Relaxed structures: F-43m InP(100) on P4/nmm BaHfN2(001)

2 cells of InP(100) on 2 of BaHfN2(001), with [001] along [110]; the film is strained by −0.9% and −0.9% in the plane and +1.1% along its normal. The learned potential PET-MAD placed the film on the substrate, for up to three pairs of terminations. DFT then relaxed up to 6 Å on each side of the interface, with the rest of the substrate held and the rest of the film rigid, and the same atoms of each slab alone.

The interface (12 Ba, 12 Hf, 16 In, 24 N and 16 P atoms), relaxed in r2SCAN+rVV10:
80
Lattice="4.1228 4.1228 0 -4.1228 4.1228 0 0 0 60.48" pbc="T T F"
Ba 0.004 2.057 6.879
Ba 0.004 6.18 6.879
N -2.068 4.116 7.227
N 2.055 4.116 7.227
Hf -2.062 4.12 9.191
Hf 2.061 4.12 9.191
N 0 4.122 9.912
N -2.06 6.182 9.914
N 2.062 6.182 9.914
N 0 8.244 9.912
Hf 0.001 2.061 10.623
Hf 0.001 6.183 10.623
N 0 2.061 12.602
N 0 6.184 12.602
Ba -2.061 4.123 12.819
Ba 2.061 4.123 12.819
Ba 0 2.061 15.351
Ba 0 6.184 15.351
N -2.061 4.123 15.569
N 2.061 4.123 15.569
Hf -2.061 4.123 17.549
Hf 2.061 4.123 17.549
N 0 0 18.263
N -2.061 2.061 18.263
N 2.061 2.061 18.263
N 0 4.123 18.263
Hf 0 2.061 18.978
Hf 0 6.184 18.978
N 0 2.061 20.958
N 0 6.184 20.958
Ba -2.061 4.123 21.175
Ba 2.061 4.123 21.175
Ba 0 2.061 23.707
Ba 0 6.184 23.707
N -2.061 4.123 23.924
N 2.061 4.123 23.924
Hf -2.059 4.127 25.899
Hf 2.064 4.119 25.9
N 0.004 0.027 26.602
N -2.03 2.062 26.576
N 2.032 2.062 26.64
N 0.004 4.096 26.603
Hf 0.014 6.185 27.281
Hf -0.007 2.062 27.356
N 0.14 6.185 29.184
N -0.022 2.062 29.395
Ba -2.154 4.088 29.65
Ba 1.968 4.158 29.65
In -0.048 2.061 31.595
P -0.076 4.39 32.397
P -0.076 7.978 32.397
In -2.135 4.12 33.956
In 1.988 4.125 33.956
P 1.985 2.061 35.441
P 1.994 6.184 35.445
In -0.072 2.061 36.928
In -0.072 6.184 36.928
P -0.072 4.122 38.417
P 4.051 4.123 38.417
In -2.133 4.122 39.905
In 1.99 4.122 39.905
P 1.99 2.061 41.393
P 1.99 6.184 41.393
In -0.072 2.061 42.881
In -0.072 6.184 42.881
P -0.072 4.122 44.369
P 4.051 4.123 44.369
In -2.133 4.122 45.857
In 1.99 4.122 45.857
P 1.99 2.061 47.345
P 1.99 6.184 47.345
In -0.072 2.061 48.833
In -0.072 6.184 48.833
P -0.069 4.13 50.313
P 4.052 4.115 50.313
In -2.132 4.126 51.815
In 1.992 4.125 51.816
P -1.804 2.065 53.384
P 1.68 2.064 53.383
In -0.06 6.176 53.618

The strained slab of F-43m InP(100) alone (16 In and 16 P atoms), relaxed in r2SCAN+rVV10:
32
Lattice="4.1228 4.1228 0 -4.1228 4.1228 0 0 0 34.56" pbc="T T F"
In -0.056 2.061 6.492
P -0.056 4.433 6.762
P -0.056 7.933 6.762
In -2.118 4.121 8.339
In 2.005 4.121 8.338
P 2 2.06 9.84
P 2.01 6.183 9.84
In -0.056 2.06 11.325
In -0.056 6.183 11.325
P -0.056 4.122 12.813
P 4.067 4.122 12.813
In -2.117 4.122 14.301
In 2.006 4.122 14.301
P 2.006 2.06 15.789
P 2.006 6.183 15.789
In -0.056 2.06 17.278
In -0.056 6.183 17.278
P -0.056 4.122 18.766
P 4.067 4.122 18.766
In -2.117 4.122 20.254
In 2.006 4.122 20.254
P 2.006 2.06 21.742
P 2.006 6.183 21.742
In -0.056 2.06 23.23
In -0.056 6.183 23.23
P -0.053 4.129 24.71
P 4.068 4.114 24.71
In -2.116 4.125 26.212
In 2.008 4.124 26.212
P -1.788 2.065 27.781
P 1.696 2.063 27.779
In -0.044 6.176 28.014

The interface (12 Ba, 12 Hf, 16 In, 24 N and 16 P atoms), relaxed in r2SCAN+rVV10:
80
Lattice="4.1228 4.1228 0 -4.1228 4.1228 0 0 0 61.44" pbc="T T F"
Ba 0.004 2.057 6.506
Ba 0.004 6.18 6.506
N -2.068 4.116 6.855
N 2.055 4.116 6.855
Hf -2.062 4.12 8.818
Hf 2.061 4.12 8.818
N 0 4.122 9.539
N -2.06 6.182 9.541
N 2.062 6.182 9.541
N 0 8.244 9.539
Hf 0.001 2.061 10.251
Hf 0.001 6.183 10.251
N 0 2.061 12.229
N 0 6.184 12.229
Ba -2.061 4.123 12.447
Ba 2.061 4.123 12.447
Ba 0 2.061 14.978
Ba 0 6.184 14.978
N -2.061 4.123 15.196
N 2.061 4.123 15.196
Hf -2.061 4.123 17.176
Hf 2.061 4.123 17.176
N 0 0 17.89
N -2.061 2.061 17.89
N 2.061 2.061 17.89
N 0 4.123 17.89
Hf 0 2.061 18.605
Hf 0 6.184 18.605
N 0 2.061 20.585
N 0 6.184 20.585
Ba -2.061 4.123 20.802
Ba 2.061 4.123 20.802
Ba 0 2.061 23.334
Ba 0 6.184 23.334
N -2.061 4.123 23.552
N 2.061 4.123 23.552
Hf -2.06 4.121 25.528
Hf 2.064 4.122 25.528
N 0.003 4.144 26.223
N -2.029 6.183 26.235
N 2.034 6.183 26.239
N 0.002 8.22 26.231
Hf 0.004 2.061 26.931
Hf 0.002 6.181 26.975
N 0.01 2.076 28.849
N 0.005 6.174 29.007
Ba -2.054 4.107 29.321
Ba 2.058 4.11 29.321
P -0.01 6.187 30.737
In -1.647 2.032 32.31
In 1.533 2.032 32.304
P -2.088 4.099 33.76
P 2.035 4.088 33.759
In -0.026 4.122 35.251
In -0.026 8.186 35.251
P -0.027 2.031 36.748
P -0.027 6.153 36.748
In -2.088 6.153 38.237
In 2.035 6.154 38.237
P -2.088 4.092 39.725
P 2.035 4.092 39.725
In -0.027 4.092 41.213
In -0.027 8.215 41.213
P -0.027 2.031 42.701
P -0.027 6.153 42.701
In -2.088 6.153 44.189
In 2.035 6.154 44.189
P -2.088 4.092 45.677
P 2.035 4.092 45.677
In -0.027 4.092 47.166
In -0.027 8.215 47.166
P -0.027 2.031 48.654
P -0.027 6.153 48.654
In -2.067 6.16 50.142
In 2.013 6.158 50.143
P -2.09 4.098 51.655
P 2.039 4.095 51.652
In -0.026 0.436 53.085
In -0.022 3.632 53.077
P -0.04 2.039 54.912

The strained slab of F-43m InP(100) alone (16 In and 16 P atoms), relaxed in r2SCAN+rVV10:
32
Lattice="4.1228 4.1228 0 -4.1228 4.1228 0 0 0 38.4" pbc="T T F"
P -0.019 5.956 6.995
In -1.614 6.186 8.806
In 1.573 6.186 8.809
P -2.095 4.116 10.252
P 2.057 4.115 10.252
In -0.02 4.073 11.748
In 4.104 4.103 11.768
P -0.019 2.028 13.244
P -0.019 6.151 13.244
In -2.08 6.151 14.732
In 2.043 6.151 14.732
P -2.08 4.089 16.221
P 2.043 4.089 16.221
In -0.019 4.089 17.709
In -0.019 8.212 17.709
P -0.019 2.028 19.197
P -0.019 6.151 19.197
In -2.08 6.151 20.685
In 2.043 6.151 20.685
P -2.08 4.089 22.173
P 2.043 4.089 22.173
In -0.019 4.089 23.661
In -0.019 8.212 23.661
P -0.019 2.028 25.149
P -0.019 6.151 25.149
In -2.059 6.157 26.637
In 2.021 6.156 26.639
P 2.047 4.092 28.148
P -2.082 4.095 28.151
In -0.018 0.433 29.581
In -0.014 3.63 29.573
P -0.032 2.036 31.408
